Relaxed crystal structures

Na2Ti3O7 (P21/m), relaxed in r2SCAN+U:
{"group": "P2_1/m", "cell": {"a": 9.149, "b": 3.791, "c": 8.571, "beta": 101.78}, "sites": [["Ti", "2e", 0.2802, 0.25, 0.0311], ["Ti", "2e", 0.6761, 0.25, 0.2496], ["Ti", "2e", 0.9848, 0.25, 0.1471], ["Na", "2e", 0.5871, 0.25, 0.6806], ["Na", "2e", 0.1583, 0.25, 0.4983], ["O", "2e", 0.1877, 0.25, 0.2186], ["O", "2e", 0.4624, 0.25, 0.1509], ["O", "2e", 0.6545, 0.25, 0.4448], ["O", "2e", 0.9088, 0.25, 0.3253], ["O", "2e", 0.7536, 0.25, 1.0159], ["O", "2e", 0.3171, 0.25, 0.8042], ["O", "2e", 0.0441, 0.25, 0.9157]]}

HfTi3O8 (P-4m2), relaxed in r2SCAN+U:
{"group": "P-4m2", "cell": {"a": 3.837, "c": 9.862}, "sites": [["Hf", "1a", 0, 0, 0], ["Ti", "2g", 0, 0.5, 0.2617], ["Ti", "1c", 0.5, 0.5, 0.5], ["O", "2e", 0, 0, 0.2198], ["O", "2g", 0, 0.5, 0.0594], ["O", "2g", 0, 0.5, 0.4608], ["O", "2f", 0.5, 0.5, 0.3002]]}

Ti3GeO8 (P-4m2), relaxed in r2SCAN+U:
{"group": "P-4m2", "cell": {"a": 3.744, "c": 9.636}, "sites": [["Ge", "1a", 0, 0, 0], ["Ti", "2g", 0, 0.5, 0.2457], ["Ti", "1c", 0.5, 0.5, 0.5], ["O", "2e", 0, 0, 0.1947], ["O", "2g", 0, 0.5, 0.0391], ["O", "2g", 0, 0.5, 0.4541], ["O", "2f", 0.5, 0.5, 0.2927]]}

PtTi3O8 (P-421m), relaxed in r2SCAN+U:
{"group": "P-42_1m", "cell": {"a": 5.416, "c": 9.506}, "sites": [["Pt", "2a", 0, 0, 0], ["Ti", "4e", 0.253, 0.753, 0.251], ["Ti", "2c", 0, 0.5, 0.4972], ["O", "4d", 0, 0, 0.2111], ["O", "4e", 0.2979, 0.7979, 0.0426], ["O", "4e", 0.2496, 0.7496, 0.4581], ["O", "2c", 0, 0.5, 0.2886], ["O", "2c", 0, 0.5, 0.7023]]}

Ti5Ge3O16 (P-4m2), relaxed in r2SCAN+U:
{"group": "P-4m2", "cell": {"a": 3.744, "c": 18.994}, "sites": [["Ge", "1a", 0, 0, 0], ["Ge", "2g", 0, 0.5, 0.1175], ["Ti", "2f", 0.5, 0.5, 0.2424], ["Ti", "2g", 0, 0.5, 0.6285], ["Ti", "1d", 0, 0, 0.5], ["O", "2e", 0, 0, 0.0982], ["O", "2g", 0, 0.5, 0.0196], ["O", "2g", 0, 0.5, 0.2162], ["O", "2f", 0.5, 0.5, 0.138], ["O", "2f", 0.5, 0.5, 0.3482], ["O", "2g", 0, 0.5, 0.7336], ["O", "2g", 0, 0.5, 0.5231], ["O", "2e", 0, 0, 0.3946]]}

Ti3SnO8 (P-4m2), relaxed in r2SCAN+U:
{"group": "P-4m2", "cell": {"a": 3.82, "c": 9.904}, "sites": [["Sn", "1a", 0, 0, 0], ["Ti", "2g", 0, 0.5, 0.261], ["Ti", "1c", 0.5, 0.5, 0.5], ["O", "2e", 0, 0, 0.2158], ["O", "2g", 0, 0.5, 0.0578], ["O", "2g", 0, 0.5, 0.4597], ["O", "2f", 0.5, 0.5, 0.301]]}

TiSnO4 (Pmma), relaxed in r2SCAN+U:
{"group": "Pmma", "cell": {"a": 3.867, "b": 3.898, "c": 19.977}, "sites": [["Sn", "2e", 0.25, 0, 0.0666], ["Sn", "2f", 0.25, 0.5, 0.1985], ["Ti", "2f", 0.25, 0.5, 0.6741], ["Ti", "2e", 0.25, 0, 0.5587], ["O", "2e", 0.25, 0, 0.9604], ["O", "2e", 0.25, 0, 0.1722], ["O", "2f", 0.25, 0.5, 0.0929], ["O", "2f", 0.25, 0.5, 0.3046], ["O", "2f", 0.25, 0.5, 0.7743], ["O", "2f", 0.25, 0.5, 0.5769], ["O", "2e", 0.25, 0, 0.656], ["O", "2e", 0.25, 0, 0.46]]}

Ti5Sn3O16 (P-4m2), relaxed in r2SCAN+U:
{"group": "P-4m2", "cell": {"a": 3.855, "c": 19.827}, "sites": [["Sn", "1a", 0, 0, 0], ["Sn", "2g", 0, 0.5, 0.1349], ["Ti", "2f", 0.5, 0.5, 0.2637], ["Ti", "2g", 0, 0.5, 0.6184], ["Ti", "1d", 0, 0, 0.5], ["O", "2e", 0, 0, 0.1071], ["O", "2g", 0, 0.5, 0.0277], ["O", "2g", 0, 0.5, 0.242], ["O", "2f", 0.5, 0.5, 0.1626], ["O", "2f", 0.5, 0.5, 0.3624], ["O", "2g", 0, 0.5, 0.7172], ["O", "2g", 0, 0.5, 0.519], ["O", "2e", 0, 0, 0.4007]]}
